Relaxed structures: P4/nmm NdOCl(001) on P4/nmm BaHfN2(001)

1 cell of NdOCl(001) on 1 of BaHfN2(001), with [010] along [100]; the film is strained by +2.3% and +2.3% in the plane and −2.5% along its normal. The learned potential PET-MAD placed the film on the substrate, for up to three pairs of terminations. DFT then relaxed up to 6 Å on each side of the interface, with the rest of the substrate held and the rest of the film rigid, and the same atoms of each slab alone.

The interface (6 Ba, 6 Cl, 6 Hf, 12 N, 6 Nd and 6 O atoms), relaxed in r2SCAN+rVV10:
42
Lattice="4.1228 0 0 0 4.1228 0 0 0 60.48" pbc="T T F"
Ba 0.004 2.057 7.9
N 2.055 4.116 8.249
Hf 2.061 4.12 10.212
N 2.062 2.059 10.935
N 0 4.122 10.933
Hf 0.001 2.061 11.645
N 0 2.061 13.623
Ba 2.061 0 13.841
Ba 0 2.061 16.372
N 2.061 0 16.59
Hf 2.061 0 18.57
N 0 0 19.284
N 2.061 2.061 19.284
Hf 0 2.061 19.999
N 0 2.061 21.979
Ba 2.061 0 22.196
Ba 0 2.061 24.728
N 2.061 0 24.946
Hf 2.061 0 26.923
N 2.061 2.061 27.641
N 0 4.122 27.641
Hf 0 2.061 28.362
N 4.122 2.062 30.328
Ba 2.062 4.118 30.599
Cl 2.053 4.118 33.802
Nd 4.115 2.056 35.118
O 2.053 2.056 36.269
O 4.115 4.118 36.269
Nd 2.053 4.118 37.405
Cl 4.114 2.056 38.723
Cl 2.053 4.119 40.431
Nd 4.114 2.057 41.738
O 2.053 2.057 42.873
O 4.114 4.118 42.875
Nd 2.053 4.118 44.009
Cl 4.114 2.056 45.317
Cl 2.053 4.119 47.025
Nd 4.113 2.057 48.397
O 2.056 2.058 49.591
O 4.116 4.12 49.592
Nd 2.051 4.119 50.793
Cl 4.111 2.06 52.202

The strained slab of P4/nmm NdOCl(001) alone (6 Cl, 6 Nd and 6 O atoms), relaxed in r2SCAN+rVV10:
18
Lattice="4.1228 0 0 0 4.1228 0 0 0 32" pbc="T T F"
Cl 2.044 4.115 6.852
Nd 4.106 2.053 8.252
O 2.045 2.053 9.392
O 4.106 4.115 9.392
Nd 2.045 4.115 10.532
Cl 4.105 2.053 11.848
Cl 2.044 4.116 13.556
Nd 4.105 2.054 14.863
O 2.044 2.054 15.998
O 4.105 4.115 16
Nd 2.044 4.115 17.135
Cl 4.105 2.053 18.443
Cl 2.044 4.116 20.151
Nd 4.104 2.054 21.523
O 2.048 2.055 22.716
O 4.107 4.117 22.718
Nd 2.042 4.116 23.918
Cl 4.102 2.057 25.327
